Relaxed structures from a DFT study of interstitial H near the interface of amorphous HfO2 on amorphous InGa3Zn2O8

They can include metastable forms and reference structures, such as a clean host or a free molecule. Learned potentials proposed many of the starting structures, and made any amorphous part.

A periodic cell (Ga60HHf80In20O320Zn40, net moment 1 μB), relaxed in HSE06:
521
Lattice="11 11 0 -11 11 0 0 0 25.96" pbc="T T T"
O -4.746 8.408 0.012
O 6.261 8.393 0.009
Ga 0.85 4.831 0.181
Ga 0.858 15.853 0.17
O 0.641 1.342 0.4
O 0.646 12.353 0.41
Ga -9.204 9.372 0.562
Ga 1.796 9.365 0.572
O 4.507 5.745 0.732
O -6.713 10.989 0.665
O 4.293 10.988 0.667
O 4.5 16.753 0.735
O -0.729 5.848 0.932
O 0.456 8.117 0.856
O -7.573 8.462 0.909
O 3.429 8.457 0.906
O -0.732 16.852 0.938
O 0.469 19.113 0.856
Zn -6.228 12.886 0.995
Zn 4.761 12.892 0.998
In -1.249 2.431 1.11
In -1.24 13.435 1.112
O -3.26 9.955 1.274
O 7.711 9.962 1.29
O 1.819 5.513 1.652
O -3.823 5.85 1.704
Zn -3.694 11.836 1.687
Zn 7.29 11.845 1.693
O 1.817 16.517 1.656
O -3.821 16.849 1.703
Zn -3.927 7.97 1.769
Zn 7.068 7.965 1.777
In -1.203 9.792 1.821
In 9.781 9.798 1.83
O -9.952 10.378 1.96
O 1.048 10.378 1.962
Ga -6.504 9.771 2.09
Ga 4.495 9.774 2.095
Ga -9.591 12.292 2.148
O -4.78 13.618 2.143
O 6.218 13.623 2.14
Zn -5.3 15.575 2.074
Zn 5.695 15.581 2.071
Ga 1.41 12.294 2.155
O -7.843 13.028 2.192
O 3.157 13.029 2.199
Ga 0.504 6.773 2.254
Ga 0.505 17.777 2.26
O 0.594 3.029 2.398
In 3.462 6.762 2.444
O -1.997 7.773 2.357
O 0.595 14.03 2.41
In 3.461 17.765 2.447
O -1.998 18.782 2.353
Ga -2.111 5.621 2.534
O -1.648 11.848 2.474
O 9.346 11.849 2.475
Ga -2.109 16.617 2.533
O -2.091 3.731 2.551
O -2.09 14.729 2.553
Zn 2.615 3.845 2.701
Zn 2.609 14.849 2.702
O -5.787 8.076 2.858
O 5.211 8.076 2.859
O -5.215 11.043 2.97
O 5.775 11.05 2.981
O 1.721 7.847 3.132
O 1.72 18.849 3.141
O 4.221 4.913 3.368
O 4.219 15.913 3.369
O -0.407 5.794 3.541
O -7.652 10.166 3.48
O 3.343 10.164 3.481
O -0.409 16.798 3.544
Zn -3.45 13.877 3.611
Zn 7.546 13.886 3.609
Ga 1.511 9.648 3.734
Ga -9.486 9.653 3.731
Zn -6.946 12.008 3.707
Zn 4.049 12.007 3.716
Ga 0.153 4.07 3.889
Ga 0.153 15.073 3.896
O -0.707 9.63 3.974
O -0.711 20.634 3.977
O -9.83 11.753 4.089
O 1.17 11.751 4.093
O -2.81 6.042 4.304
O -2.813 17.046 4.299
In -1.962 7.956 4.497
Ga -4.256 10.644 4.463
Ga 6.743 10.644 4.466
In -0.915 11.781 4.503
In 10.084 11.782 4.505
In -1.963 18.956 4.496
O 1.888 4.28 4.565
O 1.888 15.285 4.571
Ga -5.567 7.872 4.71
Ga 5.43 7.872 4.711
O -3.916 8.879 4.684
O 7.082 8.879 4.683
O 3.469 6.901 4.883
O -2.975 11.95 4.944
O 8.024 11.948 4.948
O 3.472 17.902 4.882
O -0.754 2.958 5.036
O -0.755 13.958 5.039
O -4.392 14.565 5.093
O 6.607 14.563 5.096
Ga 3.454 5.056 5.158
Ga 3.456 16.058 5.16
O -7.314 12.957 5.281
O 3.682 12.955 5.29
Ga -3.783 5.19 5.559
O 1.604 9.29 5.585
Ga -3.784 16.191 5.555
O 1.606 20.294 5.584
O -5.103 6.436 5.717
O 5.896 6.435 5.717
O -5.138 11.232 5.966
O 5.861 11.231 5.97
In 1.901 12.246 6.027
In -9.096 12.251 6.022
Ga 2.756 8.021 6.131
Ga 2.756 19.023 6.127
Zn -5.932 13.907 6.167
Zn 5.066 13.906 6.172
O -6.432 8.689 6.337
O 4.567 8.688 6.339
O -1.277 7.896 6.452
O -1.277 18.897 6.451
O -0.201 0.322 6.563
O -0.202 11.319 6.562
Zn 0.008 9.315 6.69
Zn 0.008 20.317 6.686
Ga -0.556 3.396 6.803
O 4.07 4.53 6.831
Ga -3.562 12.094 6.76
Ga 7.437 12.093 6.761
Ga -0.557 14.395 6.806
O 4.071 15.531 6.833
Ga -6.265 10.375 7.105
Ga 4.734 10.373 7.108
O 1.048 2.636 7.319
O -0.462 5.141 7.291
O -3.057 5.184 7.278
O 1.044 13.631 7.325
O -0.462 16.14 7.292
O -3.056 16.185 7.274
Zn -5.345 7.231 7.414
Zn 5.656 7.23 7.415
O -7.977 11.003 7.385
O 3.021 10.997 7.388
O -1.914 2.327 7.577
Ga -1.88 6.609 7.619
O -4.683 13.316 7.57
O -1.915 13.325 7.576
O 6.318 13.316 7.573
Ga -1.879 17.61 7.618
O 2.046 7.422 7.712
O 2.047 18.421 7.708
O -2.701 10.76 7.786
O 8.298 10.76 7.788
O -3.599 7.645 8.227
O 7.4 7.645 8.229
Ga -1.096 11.646 8.196
Ga 9.903 11.647 8.196
Zn 0.924 5.892 8.276
Zn 0.925 16.891 8.275
O -5.226 10.393 8.601
O 5.774 10.392 8.604
In -3.315 3.603 8.681
O 0.411 9.799 8.665
In -3.315 14.605 8.676
O 0.41 20.8 8.662
Ga 4.21 4.669 8.766
Ga -3.557 9.412 8.848
Ga 4.208 15.668 8.769
O -6.456 6.657 8.89
O 4.543 6.655 8.89
Ga 7.442 9.411 8.852
Ga -8.802 10.339 8.899
Ga 2.199 10.336 8.905
Zn 1.777 2.657 9.024
Zn 1.778 13.655 9.027
O -0.803 6.892 9.211
Zn -5.529 12.536 9.181
Zn 5.473 12.532 9.184
O -7.23 13.878 9.154
O 3.771 13.875 9.154
O -0.804 17.893 9.21
Ga 2.849 7.387 9.449
Ga 2.849 18.389 9.445
O 2.369 5.462 9.597
O -7.547 9.176 9.579
O 3.453 9.174 9.587
O -4.988 15.637 9.556
O 6.011 15.636 9.558
O 2.371 16.461 9.596
Ga -0.277 8.686 10.013
O -9.048 11.778 9.971
O 1.954 11.776 9.975
O -1.097 11.989 10.028
O 9.901 11.988 10.028
Ga -0.278 19.687 10.01
O -2.053 9.318 10.12
O 8.945 9.317 10.122
O -3.825 13.059 10.092
O 7.175 13.057 10.097
In -4.678 6.639 10.188
In 6.32 6.639 10.191
O -2.137 4.158 10.446
O -2.136 15.16 10.441
O -4.577 8.831 10.474
O 6.422 8.831 10.478
O 1.337 7.825 10.604
O 1.337 18.827 10.599
Ga -1.447 5.865 10.679
Ga -6.137 9.885 10.669
Ga 4.862 9.882 10.677
Ga -1.447 16.865 10.676
O 1.119 3.15 10.761
O -6.175 11.704 10.768
O 4.827 11.701 10.773
O 1.121 14.149 10.763
Ga -2.692 11.942 11.009
Ga 8.309 11.939 11.014
Zn -10.519 11.447 11.13
Zn 0.481 11.447 11.133
O -2.855 6.856 11.165
In -7.684 12.998 11.205
In 3.318 12.996 11.206
O -2.856 17.855 11.166
Ga 1.84 4.808 11.401
Ga 1.843 15.808 11.403
Zn -3.75 14.481 11.566
Zn 7.251 14.478 11.573
O 3.527 4.018 11.699
O -0.027 5.326 11.694
Ga -3.05 8.811 11.669
Ga 7.95 8.807 11.674
O 3.532 15.017 11.696
O -0.027 16.326 11.69
O 0.093 9.599 11.85
O 0.091 20.6 11.845
O -5.905 6.665 11.87
O 5.092 6.668 11.871
In -0.712 3.146 12.041
In -0.711 14.146 12.037
O -3.309 10.691 12.199
O 7.695 10.687 12.205
O -6.477 9.371 12.381
O 4.524 9.372 12.39
Ga 4.723 5.055 12.53
Ga 1.138 8.033 12.494
O -2.624 13.103 12.495
O 8.374 13.1 12.502
Ga 4.728 16.052 12.53
Ga 1.136 19.036 12.489
O 0 1.29 12.819
O 2.107 6.319 12.824
O 0.005 12.292 12.823
O 2.107 17.322 12.817
O -8.173 11.955 12.925
O 2.83 11.957 12.93
O -4.782 15.106 12.976
O 6.22 15.103 12.984
Zn -5.304 8.057 13.183
Zn 5.695 8.055 13.193
O 1.272 3.717 13.345
O 1.281 14.726 13.341
O -0.404 7.407 13.409
O -3.399 8.249 13.355
O 7.601 8.244 13.361
O -0.406 18.411 13.405
Zn -0.601 10.416 13.467
Zn 10.392 10.414 13.463
Zn -7.544 10.222 13.622
Zn 3.455 10.223 13.63
O -1.295 4.202 13.813
O -1.289 15.2 13.81
Hf 0.252 5.52 13.872
Hf 0.251 16.526 13.868
O 2.11 19.618 14.05
Hf 1.574 1.938 14.106
O 2.11 8.614 14.06
Hf -3.579 11.798 14.084
Hf 7.421 11.796 14.091
Hf 1.58 12.951 14.103
O 4.299 5.243 14.375
O 4.295 16.241 14.372
Zn -2.076 7.475 14.519
Zn -2.08 18.467 14.528
Hf 3.179 6.924 14.716
O -2.068 10.681 14.72
O 8.932 10.679 14.726
O -5.261 13.019 14.714
O 5.738 13.017 14.721
Hf 3.179 17.927 14.704
O -6.077 7.936 14.961
O 4.921 7.937 14.972
Hf -5.268 15.01 15.046
O -10.465 10.785 15.056
O 0.53 10.775 15.068
Hf 5.723 15.007 15.053
O -4.869 10.611 15.267
O 6.129 10.611 15.275
O -2.517 13.129 15.329
O 8.483 13.128 15.335
O 1.658 5.679 15.367
O 1.66 16.686 15.361
O -7.7 10.582 15.521
O 3.298 10.58 15.529
O -7.957 13.445 15.499
O 3.046 13.446 15.503
O -3.686 5.044 15.602
O -0.926 5.943 15.616
O -3.677 16.05 15.589
O -0.925 16.946 15.612
O 0.423 2.177 15.768
Hf -1.874 4.086 15.809
O 0.424 13.175 15.763
Hf -1.87 15.087 15.805
O -3.041 7.895 16.144
Hf -1.051 11.842 16.101
Hf 9.951 11.843 16.105
Hf -6.393 11.979 16.111
Hf 4.607 11.976 16.119
Hf 1.579 9.448 16.16
Hf -9.423 9.454 16.153
O -3.045 18.89 16.157
Hf -4.837 8.849 16.423
Hf 6.162 8.851 16.436
O 2.706 7.672 16.608
O 2.712 18.679 16.595
O -0.004 8.104 16.716
O -0.002 19.104 16.71
O -5.587 14.942 17.033
O 5.401 14.938 17.042
O -0.045 15.11 17.049
O -0.048 4.107 17.054
Hf 0.667 6.191 17.076
Hf 0.677 17.194 17.074
Hf 1.833 2.984 17.154
Hf 1.83 13.977 17.156
O -5.515 7.172 17.548
O -0.91 10.38 17.501
O 10.108 10.378 17.496
O 5.481 7.183 17.56
O -5.053 12.197 17.611
O 5.947 12.201 17.618
O -2.56 4.263 17.723
Hf -1.875 8.483 17.738
O -2.558 15.278 17.716
Hf -1.865 19.489 17.743
Hf -4.161 5.599 17.813
Hf -4.157 16.618 17.807
O -1.468 1.827 17.881
O -6.065 9.697 17.911
O -3.523 9.675 17.901
O 4.944 9.706 17.926
O 7.488 9.688 17.903
O -8.847 10.091 17.891
O 2.175 10.068 17.903
O -1.474 12.84 17.871
O -7.5 12.87 17.886
O 3.493 12.858 17.891
O 2.166 4.829 18.009
O 2.17 15.821 18.006
Hf -7.315 8.067 18.434
Hf 3.669 8.089 18.453
O 1.057 1.773 18.561
O 1.049 12.764 18.558
O -2.768 6.83 18.676
O -2.761 17.842 18.682
Hf -5.72 13.828 18.801
Hf 5.265 13.823 18.811
Hf -0.942 3.638 18.904
O -0.251 5.754 18.912
Hf -0.946 14.65 18.898
O -0.247 16.758 18.907
O 1.65 7.526 19.017
O 1.66 18.505 18.985
Hf -4.604 10.92 19.207
Hf 6.409 10.931 19.21
Hf -0.947 11.43 19.243
Hf 10.078 11.413 19.248
Hf -8.325 11.492 19.313
Hf 2.665 11.483 19.325
O 6.081 15.735 19.435
O -4.925 15.756 19.422
O -0.877 8.403 19.54
O -0.865 19.43 19.546
O 3.825 6.442 19.67
O 3.833 17.431 19.663
O -4.087 13.09 19.798
O 6.905 13.08 19.806
Hf 1.772 5.626 19.916
Hf 1.776 16.616 19.915
O -6.373 11.923 19.981
O 4.619 11.928 19.991
O -7.742 9.405 20.088
O 3.279 9.419 20.119
O -2.652 10.796 20.105
O 0.749 10.765 20.149
O 8.367 10.799 20.111
O -10.219 10.778 20.173
O 0.731 3.892 20.321
O -2.141 4.509 20.28
O 0.728 14.893 20.317
O -2.14 15.524 20.272
O -1.116 2.068 20.45
Hf -1.557 6.488 20.448
O -6.8 14.428 20.436
O 4.174 14.432 20.437
Hf -1.541 17.5 20.443
Hf 0.902 8.765 20.533
O -1.136 13.083 20.452
Hf 0.969 19.764 20.507
O -4.88 9.73 20.907
O 6.155 9.746 20.923
O -8.626 12.591 21.131
O 2.345 12.58 21.142
Hf 4.736 5.315 21.172
Hf 4.723 16.317 21.183
O 0.394 6.772 21.28
O -2.968 7.665 21.318
Hf -3.403 14.261 21.28
Hf 7.574 14.265 21.282
O 0.407 17.787 21.266
O -2.938 18.684 21.325
Hf 0.573 2.278 21.52
Hf 0.551 13.295 21.537
O 2.651 5.567 21.74
O 2.65 16.591 21.742
Hf -2.927 9.619 21.795
Hf 8.116 9.627 21.8
Hf -6.635 9.043 21.867
Hf 4.423 9.052 21.864
O -0.793 9.414 21.9
O -0.725 20.466 21.932
O -4.384 4.908 21.987
O -5.732 7.173 22.013
O 5.297 7.173 22.002
Hf -6.782 13 21.999
Hf 4.195 13.002 22.002
O -4.369 15.907 21.977
O 2.277 19.434 22.141
O 2.33 8.362 22.151
O -1.885 5.713 22.505
O -6.754 10.96 22.529
O 4.247 10.962 22.534
O -4.771 13.147 22.509
O 6.207 13.153 22.514
O -1.873 16.723 22.491
H 1.587 9.688 22.596
O -2.316 2.79 22.913
O -2.296 13.805 22.916
O -6.762 14.963 22.901
O 4.221 14.964 22.902
Hf -3.773 17.68 22.944
Hf -3.786 6.679 22.951
O 0.485 3.454 23.123
Hf 1.613 6.691 23.088
O 0.491 14.486 23.125
Hf 1.626 17.764 23.071
O 0.428 0.929 23.234
O 0.367 11.973 23.256
O -3.874 8.721 23.454
O 7.147 8.726 23.455
O -2.343 10.738 23.458
O 8.671 10.739 23.487
Hf -0.305 10.126 23.684
Hf -0.336 21.146 23.739
Hf -1.335 4.329 23.835
Hf -1.329 15.355 23.842
O 0.361 8.17 23.959
O -6.752 8.923 24.017
O 4.266 8.924 24.015
O -7.828 12.706 24.022
O 3.155 12.701 24.02
O 0.344 19.209 23.98
O 3.092 6.34 24.412
Hf -3.892 13.216 24.408
Hf 7.087 13.22 24.412
O 3.09 17.357 24.407
O 0.289 5.763 24.505
O -5.226 5.97 24.471
O 5.777 5.968 24.463
O 0.297 16.794 24.505
Hf -7.062 10.86 24.564
Hf 3.929 10.86 24.567
Hf 1.276 2.159 24.674
O -4.907 11.316 24.707
O 6.087 11.317 24.705
Hf 1.263 13.171 24.678
O -2.562 17.686 24.744
Hf 4.14 4.474 24.78
O -2.574 6.709 24.751
Hf 4.13 15.489 24.778
O -2.99 3.98 24.991
O -9.074 10.316 24.972
O 1.932 10.311 24.986
O -2.986 14.98 24.992
Hf -3.49 9.93 25.108
Hf 7.492 9.931 25.126
Hf -0.812 7.359 25.378
Hf -6.385 7.461 25.36
Hf 4.616 7.454 25.354
O -5.578 14.008 25.408
O 5.408 14.013 25.409
Hf -0.815 18.362 25.392
O -0.341 3.48 25.523
O 2.32 3.816 25.463
O -1.381 9.418 25.452
O -0.336 14.498 25.528
O 2.321 14.824 25.467
O -1.401 20.423 25.492
Zn -3.778 5.523 25.796
Zn -3.783 16.519 25.795
O -2.774 12.352 25.898
O 8.213 12.352 25.898
